Relaxed structures: P-31c Ti6O(10-10) on P2/c ScNbO4(010)

1 cell of Ti6O(10-10) on 2 of ScNbO4(010), with [1-210] along [001]; the film is strained by +2.5% and −0.5% in the plane and +0.0% along its normal. The learned potential PET-MAD placed the film on the substrate, for up to three pairs of terminations. DFT then relaxed up to 6 Å on each side of the interface, with the rest of the substrate held and the rest of the film rigid, and the same atoms of each slab alone.

The interface (16 Nb, 70 O, 16 Sc and 36 Ti atoms), relaxed in r2SCAN+rVV10:
138
Lattice="0.1017 5.0879 0 -9.6353 0 0 0 0 48" pbc="T T F"
O -6.021 2.811 7.102
O -1.204 2.811 7.102
O -8.291 4.837 7.101
O -3.474 4.837 7.101
Sc -4.798 1.281 7.755
Sc 0.02 1.281 7.755
Nb -7.158 3.823 8.163
Nb -2.34 3.823 8.163
O -6.14 0.254 8.737
O -1.322 0.254 8.737
O -8.273 2.305 8.742
O -3.456 2.305 8.742
O -6.093 2.808 9.875
O -1.276 2.808 9.875
O -8.213 4.832 9.875
O -3.395 4.832 9.875
Nb -7.199 1.275 10.382
Nb -2.382 1.275 10.382
Sc -9.557 3.816 11.07
Sc -4.74 3.816 11.07
O -5.952 0.456 11.51
O -1.135 0.456 11.51
O -8.453 2.088 11.511
O -3.635 2.088 11.511
O -5.896 3.017 12.763
O -1.079 3.017 12.763
O -8.404 4.614 12.763
O -3.586 4.614 12.763
Sc -4.792 1.272 13.158
Sc 0.025 1.272 13.158
Nb -7.15 3.816 13.914
Nb -2.333 3.816 13.914
O -6.166 0.313 14.361
O -1.348 0.313 14.361
O -8.237 2.231 14.361
O -3.419 2.231 14.361
O -6.115 2.857 15.552
O -1.297 2.857 15.552
O -8.186 4.775 15.552
O -3.368 4.775 15.552
Nb -7.201 1.272 16
Nb -2.383 1.272 16
Sc -4.741 3.816 16.756
Sc 0.076 3.816 16.756
O -5.947 0.473 17.15
O -1.13 0.473 17.15
O -8.455 2.071 17.15
O -3.637 2.071 17.15
O -5.896 3.017 18.436
O -1.079 3.017 18.436
O -8.404 4.614 18.436
O -3.586 4.614 18.436
Sc -4.792 1.272 18.831
Sc 0.025 1.272 18.831
Nb -7.15 3.816 19.587
Nb -2.333 3.816 19.587
O -6.166 0.313 20.034
O -1.348 0.313 20.034
O -8.237 2.231 20.034
O -3.419 2.231 20.034
O -6.115 2.857 21.225
O -1.297 2.857 21.225
O -8.186 4.775 21.225
O -3.368 4.775 21.225
Nb -7.201 1.272 21.672
Nb -2.383 1.272 21.672
Sc -4.741 3.816 22.428
Sc 0.076 3.816 22.428
O -5.947 0.473 22.823
O -1.13 0.473 22.823
O -8.455 2.071 22.823
O -3.637 2.071 22.823
O -8.366 4.647 23.911
O -3.545 4.648 23.921
O -5.846 3.04 24.179
O -1.04 3.054 24.208
Sc -9.49 1.28 24.562
Sc -4.654 1.269 24.569
Nb -7.118 4.004 25.149
Nb -2.314 4.024 25.181
O -6.279 0.562 25.59
O -1.491 0.578 25.588
O -3.622 2.63 25.892
O -8.471 2.658 25.884
O -8.544 0.209 26.322
O -3.747 0.127 26.384
O -6.439 3.314 27.019
O -1.607 3.373 27.138
Nb -7.255 1.41 27.29
Nb -2.501 1.453 27.324
Sc -4.503 3.791 27.549
Sc -9.312 3.924 27.48
O -0.915 0.581 28.14
O -5.758 0.353 28.174
O -8.169 2.669 28.919
O -3.043 2.711 29.116
Ti -6.921 4.34 29.211
Ti -4.333 1.108 29.335
Ti -1.974 4.39 29.271
O -5.537 2.794 29.371
Ti -9.126 1 29.467
Ti -2.052 1.911 30.726
Ti -6.886 2.024 30.732
Ti -9.198 3.579 30.686
Ti -4.284 3.585 30.694
O -0.894 0.216 30.76
Ti -6.874 4.55 32.11
Ti -9.236 1.055 32.218
Ti -4.393 1.085 32.224
Ti -2.052 4.473 32.17
O -5.695 0.236 33.626
Ti -6.907 1.914 33.599
Ti -9.158 3.597 33.642
Ti -4.365 3.665 33.633
Ti -2.096 1.97 33.661
Ti -9.219 1.145 35.098
Ti -4.427 1.125 35.073
O -0.822 2.798 35.09
Ti -6.853 4.472 35.07
Ti -2.053 4.455 35.099
Ti -2.088 1.938 36.529
Ti -9.193 3.658 36.535
Ti -6.916 1.956 36.579
Ti -4.358 3.64 36.578
Ti -4.43 1.132 38.016
O -5.639 2.798 37.997
Ti -6.843 4.467 38.013
Ti -9.253 1.087 38.057
Ti -2.021 4.517 38.058
Ti -2.108 1.947 39.423
Ti -9.165 3.658 39.429
Ti -6.866 1.942 39.467
Ti -4.415 3.655 39.47
O -0.871 0.259 39.593
Ti -9.25 1.314 40.844
Ti -2.031 4.29 40.84
Ti -4.373 1.256 40.865
Ti -6.903 4.338 40.866

The strained slab of P-31c Ti6O(10-10) alone (6 O and 36 Ti atoms), relaxed in r2SCAN+rVV10:
42
Lattice="0.1017 5.0879 0 -9.6353 0 0 0 0 25.6" pbc="T T F"
O -5.648 2.841 7.009
Ti -9.319 1.36 7.09
Ti -4.371 1.362 7.056
Ti -6.925 4.319 7.053
Ti -1.978 4.325 7.09
Ti -6.907 1.858 8.327
Ti -4.391 3.824 8.328
O -0.881 0.299 8.366
Ti -2.1 2.027 8.518
Ti -9.195 3.659 8.518
Ti -9.246 1.107 9.865
Ti -4.46 1.209 9.932
Ti -6.835 4.478 9.931
Ti -2.052 4.578 9.865
Ti -6.955 1.953 11.324
Ti -4.34 3.734 11.328
O -5.699 0.299 11.361
Ti -2.103 2.003 11.38
Ti -9.193 3.683 11.38
Ti -9.228 1.19 12.827
Ti -4.437 1.17 12.803
O -0.831 2.843 12.819
Ti -6.863 4.516 12.8
Ti -2.063 4.5 12.829
Ti -6.926 2.001 14.308
Ti -2.098 1.983 14.259
Ti -9.203 3.703 14.264
Ti -4.368 3.685 14.307
Ti -4.44 1.177 15.745
O -5.649 2.842 15.726
Ti -6.852 4.512 15.743
Ti -9.263 1.131 15.787
Ti -2.03 4.561 15.788
Ti -6.875 1.987 17.197
Ti -2.117 1.992 17.152
Ti -9.175 3.702 17.158
Ti -4.425 3.7 17.199
O -0.88 0.304 17.323
Ti -4.383 1.3 18.595
Ti -9.259 1.358 18.574
Ti -2.04 4.335 18.57
Ti -6.912 4.382 18.596

The interface (16 Nb, 70 O, 16 Sc and 36 Ti atoms), relaxed in r2SCAN+rVV10:
138
Lattice="0.1017 5.0879 0 -9.6353 0 0 0 0 48" pbc="T T F"
O -6.021 2.811 6.714
O -1.204 2.811 6.714
O -8.291 4.837 6.713
O -3.474 4.837 6.713
Sc -4.798 1.281 7.367
Sc 0.02 1.281 7.367
Nb -7.158 3.823 7.775
Nb -2.34 3.823 7.775
O -6.14 0.254 8.35
O -1.322 0.254 8.35
O -8.273 2.305 8.354
O -3.456 2.305 8.354
O -6.093 2.808 9.487
O -1.276 2.808 9.487
O -8.213 4.832 9.487
O -3.395 4.832 9.487
Nb -7.199 1.275 9.994
Nb -2.382 1.275 9.994
Sc -9.557 3.816 10.682
Sc -4.74 3.816 10.682
O -5.952 0.456 11.123
O -1.135 0.456 11.123
O -8.453 2.088 11.123
O -3.635 2.088 11.123
O -5.896 3.017 12.375
O -1.079 3.017 12.375
O -8.404 4.614 12.375
O -3.586 4.614 12.375
Sc -4.792 1.272 12.77
Sc 0.025 1.272 12.77
Nb -7.15 3.816 13.526
Nb -2.333 3.816 13.526
O -6.166 0.313 13.973
O -1.348 0.313 13.973
O -8.237 2.231 13.973
O -3.419 2.231 13.973
O -6.115 2.857 15.165
O -1.297 2.857 15.165
O -8.186 4.775 15.165
O -3.368 4.775 15.165
Nb -7.201 1.272 15.612
Nb -2.383 1.272 15.612
Sc -4.741 3.816 16.368
Sc 0.076 3.816 16.368
O -5.947 0.473 16.762
O -1.13 0.473 16.762
O -8.455 2.071 16.762
O -3.637 2.071 16.762
O -5.896 3.017 18.048
O -1.079 3.017 18.048
O -8.404 4.614 18.048
O -3.586 4.614 18.048
Sc -4.792 1.272 18.443
Sc 0.025 1.272 18.443
Nb -7.15 3.816 19.199
Nb -2.333 3.816 19.199
O -6.166 0.313 19.646
O -1.348 0.313 19.646
O -8.237 2.231 19.646
O -3.419 2.231 19.646
O -6.115 2.857 20.837
O -1.297 2.857 20.837
O -8.186 4.775 20.837
O -3.368 4.775 20.837
Nb -7.201 1.272 21.284
Nb -2.383 1.272 21.284
Sc -4.741 3.816 22.04
Sc 0.076 3.816 22.04
O -5.947 0.473 22.435
O -1.13 0.473 22.435
O -8.455 2.071 22.435
O -3.637 2.071 22.435
O -5.916 2.982 23.656
O -1.108 2.971 23.672
O -8.431 4.615 23.719
O -3.606 4.609 23.744
Sc -4.78 1.299 24.116
Sc 0.027 1.288 24.127
Nb -7.153 3.794 24.82
Nb -2.345 3.767 24.846
O -6.12 0.244 25.214
O -1.278 0.196 25.26
O -8.336 2.291 25.456
O -3.514 2.261 25.475
O -6.05 2.705 26.32
O -1.25 2.665 26.355
O -3.112 4.638 26.614
O -7.935 4.673 26.562
Nb -6.959 1.158 27.014
Nb -2.138 1.111 27.065
Sc -9.367 3.486 27.302
Sc -4.554 3.453 27.366
O -5.496 0.148 27.751
O -0.627 0.169 27.793
O -8.303 2.059 28.208
O -3.508 1.984 28.271
Ti -5.096 0.9 29.443
Ti -0.216 0.897 29.494
Ti -2.339 2.603 29.703
Ti -7.137 2.664 29.664
O -8.512 1.806 30.938
Ti -2.487 0.065 31.047
Ti -7.294 0.106 31.111
Ti -0.097 3.526 31.091
Ti -4.89 3.562 31.066
Ti -4.984 0.999 32.445
Ti -0.188 1.002 32.397
Ti -7.269 2.656 32.486
O -3.655 4.406 32.507
Ti -2.434 2.716 32.559
Ti -2.461 0.153 33.917
Ti -4.955 3.55 33.909
Ti -7.285 0.172 33.974
Ti -0.105 3.543 33.972
Ti -4.97 0.996 35.435
Ti -0.172 0.983 35.402
Ti -2.448 2.739 35.43
Ti -7.241 2.761 35.403
O -8.477 4.413 35.416
Ti -0.107 3.557 36.848
Ti -7.316 0.183 36.851
Ti -2.459 0.214 36.881
O -3.71 1.869 36.876
Ti -4.955 3.526 36.882
Ti -4.952 0.957 38.3
Ti -2.469 2.784 38.303
Ti -0.152 1.052 38.374
Ti -7.267 2.688 38.373
Ti -7.269 0.171 39.73
Ti -0.143 3.569 39.725
Ti -2.475 0.286 39.899
O -8.526 1.869 39.868
Ti -4.944 3.448 39.9
Ti -4.982 0.825 41.17
Ti -0.049 0.805 41.165
Ti -7.375 2.934 41.167
Ti -2.433 2.916 41.172
O -3.658 4.412 41.227

The strained slab of P-31c Ti6O(10-10) alone (6 O and 36 Ti atoms), relaxed in r2SCAN+rVV10:
42
Lattice="0.1017 5.0879 0 -9.6353 0 0 0 0 25.6" pbc="T T F"
Ti -4.933 0.893 7.038
Ti -0.106 0.85 7.05
Ti -7.212 2.935 7.049
Ti -2.384 2.889 7.038
O -8.476 1.892 8.29
Ti -7.263 0.172 8.439
Ti -2.502 0.178 8.406
Ti -4.816 3.604 8.407
Ti -0.054 3.613 8.44
Ti -0.113 1.095 9.821
Ti -7.204 2.689 9.821
Ti -2.386 2.781 9.848
Ti -4.931 1.001 9.851
O -3.608 4.435 9.915
Ti -7.25 0.196 11.335
Ti -2.41 0.215 11.283
Ti -4.907 3.565 11.282
Ti -0.068 3.587 11.334
Ti -4.92 1.017 12.804
Ti -0.122 1.003 12.771
Ti -7.191 2.781 12.772
Ti -2.398 2.759 12.8
O -8.427 4.434 12.786
Ti -7.266 0.204 14.221
O -3.661 1.89 14.246
Ti -0.057 3.578 14.217
Ti -2.41 0.235 14.251
Ti -4.905 3.547 14.252
Ti -4.902 0.978 15.67
Ti -0.102 1.073 15.743
Ti -7.217 2.709 15.743
Ti -2.419 2.805 15.673
Ti -7.219 0.192 17.1
Ti -0.093 3.59 17.095
O -8.476 1.89 17.237
Ti -2.425 0.307 17.268
Ti -4.895 3.469 17.27
Ti -4.932 0.846 18.54
Ti 0.001 0.826 18.535
Ti -2.383 2.937 18.541
Ti -7.325 2.955 18.537
O -3.608 4.433 18.596

The interface (16 Nb, 70 O, 16 Sc and 36 Ti atoms), relaxed in r2SCAN+rVV10:
138
Lattice="0.1017 5.0879 0 -9.6353 0 0 0 0 50.4" pbc="T T F"
O -6.021 2.811 7.681
O -1.204 2.811 7.681
O -8.291 4.837 7.68
O -3.474 4.837 7.68
Sc -4.798 1.281 8.334
Sc 0.02 1.281 8.334
Nb -7.158 3.823 8.742
Nb -2.34 3.823 8.742
O -6.14 0.254 9.317
O -1.322 0.254 9.317
O -8.273 2.305 9.321
O -3.456 2.305 9.321
O -6.093 2.808 10.454
O -1.276 2.808 10.454
O -8.213 4.832 10.454
O -3.395 4.832 10.454
Nb -7.199 1.275 10.961
Nb -2.382 1.275 10.961
Sc -9.557 3.816 11.649
Sc -4.74 3.816 11.649
O -5.952 0.456 12.09
O -1.135 0.456 12.09
O -8.453 2.088 12.09
O -3.635 2.088 12.09
O -5.896 3.017 13.342
O -1.079 3.017 13.342
O -8.404 4.614 13.342
O -3.586 4.614 13.342
Sc -4.792 1.272 13.737
Sc 0.025 1.272 13.737
Nb -7.15 3.816 14.493
Nb -2.333 3.816 14.493
O -6.166 0.313 14.94
O -1.348 0.313 14.94
O -8.237 2.231 14.94
O -3.419 2.231 14.94
O -6.115 2.857 16.132
O -1.297 2.857 16.132
O -8.186 4.775 16.132
O -3.368 4.775 16.132
Nb -7.201 1.272 16.579
Nb -2.383 1.272 16.579
Sc -4.741 3.816 17.335
Sc 0.076 3.816 17.335
O -5.947 0.473 17.73
O -1.13 0.473 17.73
O -8.455 2.071 17.73
O -3.637 2.071 17.73
O -5.896 3.017 19.015
O -1.079 3.017 19.015
O -8.404 4.614 19.015
O -3.586 4.614 19.015
Sc -4.792 1.272 19.41
Sc 0.025 1.272 19.41
Nb -7.15 3.816 20.166
Nb -2.333 3.816 20.166
O -6.166 0.313 20.613
O -1.348 0.313 20.613
O -8.237 2.231 20.613
O -3.419 2.231 20.613
O -6.115 2.857 21.804
O -1.297 2.857 21.804
O -8.186 4.775 21.804
O -3.368 4.775 21.804
Nb -7.201 1.272 22.251
Nb -2.383 1.272 22.251
Sc -4.741 3.816 23.008
Sc 0.076 3.816 23.008
O -5.947 0.473 23.402
O -1.13 0.473 23.402
O -8.455 2.071 23.402
O -3.637 2.071 23.402
O -1.139 2.97 24.49
O -5.956 2.981 24.648
O -3.642 4.599 24.657
O -8.413 4.616 24.804
Sc -4.797 1.262 25.052
Sc -0.015 1.322 25.135
Nb -2.36 3.714 25.726
Nb -7.112 3.766 25.87
O -1.233 0.064 26.223
O -6.103 0.24 26.284
O -3.479 2.171 26.353
O -8.224 2.224 26.46
O -1.127 2.53 26.945
O -5.989 2.841 27.405
O -3.179 4.573 27.455
Nb -2.187 1.125 27.799
O -8.195 4.794 27.787
Nb -6.94 1.156 27.965
Sc -9.499 3.28 28.262
Sc -4.503 3.569 28.468
O -5.739 0.117 29.09
O -1.047 4.868 29.218
O -3.29 2.063 29.308
O -7.935 2.281 29.259
Ti -8.845 0.474 29.701
Ti -1.516 1.607 30.19
Ti -5.975 4.708 30.985
Ti -8.572 2.72 31.136
Ti -1.332 4.197 31.138
Ti -3.833 2.517 31.238
O -7.493 0.972 31.302
Ti -8.819 0.13 32.553
Ti -6.18 1.931 32.57
O -2.631 3.55 32.648
Ti -3.965 0.142 32.67
Ti -1.371 1.853 32.72
Ti -8.712 2.664 34.139
Ti -3.887 2.689 34.082
Ti -6.158 4.395 34.103
Ti -1.332 4.365 34.075
Ti -8.765 0.107 35.544
Ti -6.198 1.885 35.545
Ti -3.928 0.121 35.577
Ti -1.406 1.863 35.572
O -7.434 3.538 35.558
O -2.668 0.995 37.025
Ti -8.699 2.668 37.005
Ti -3.899 2.651 37.034
Ti -6.172 4.409 37.008
Ti -1.328 4.429 37.033
Ti -3.927 0.146 38.448
Ti -8.769 0.145 38.532
Ti -6.233 1.812 38.516
Ti -1.422 1.897 38.477
Ti -8.72 2.669 39.91
Ti -3.888 2.746 39.948
Ti -6.153 4.401 39.93
O -7.514 0.976 39.96
Ti -1.332 4.443 40.068
Ti -3.86 0.206 41.307
Ti -1.411 1.993 41.318
Ti -6.264 1.814 41.378
Ti -8.507 5.038 41.358
O -2.643 3.598 41.467
Ti -3.954 2.684 42.674
Ti -5.93 4.468 42.712

The strained slab of P-31c Ti6O(10-10) alone (6 O and 36 Ti atoms), relaxed in r2SCAN+rVV10:
42
Lattice="0.1017 5.0879 0 -9.6353 0 0 0 0 25.92" pbc="T T F"
Ti -1.137 1.981 6.52
Ti -8.844 0.146 6.598
O -7.514 1.067 7.792
Ti -3.815 2.538 7.937
Ti -8.609 2.782 7.881
Ti -1.384 4.384 7.865
Ti -6.097 4.608 7.927
Ti -6.203 1.928 9.217
Ti -8.735 0.194 9.312
Ti -1.363 1.905 9.269
O -2.642 3.584 9.289
Ti -3.93 0.202 9.37
Ti -3.89 2.73 10.722
Ti -1.338 4.411 10.728
Ti -8.71 2.716 10.807
Ti -6.183 4.456 10.775
Ti -8.768 0.14 12.214
Ti -3.931 0.154 12.247
Ti -6.202 1.918 12.214
Ti -1.409 1.896 12.242
O -7.438 3.571 12.228
O -2.671 1.028 13.695
Ti -8.703 2.701 13.675
Ti -3.903 2.685 13.704
Ti -6.175 4.442 13.678
Ti -1.331 4.462 13.703
Ti -3.931 0.179 15.117
Ti -1.426 1.93 15.146
Ti -8.773 0.178 15.201
Ti -6.236 1.845 15.186
O -7.517 1.009 16.63
Ti -8.723 2.702 16.58
Ti -3.892 2.779 16.618
Ti -6.157 4.434 16.6
Ti -1.335 4.476 16.737
Ti -3.864 0.239 17.977
Ti -6.268 1.847 18.047
Ti -1.414 2.026 17.988
Ti -8.51 5.072 18.028
O -2.647 3.631 18.137
Ti -3.958 2.717 19.343
Ti -5.933 4.501 19.381
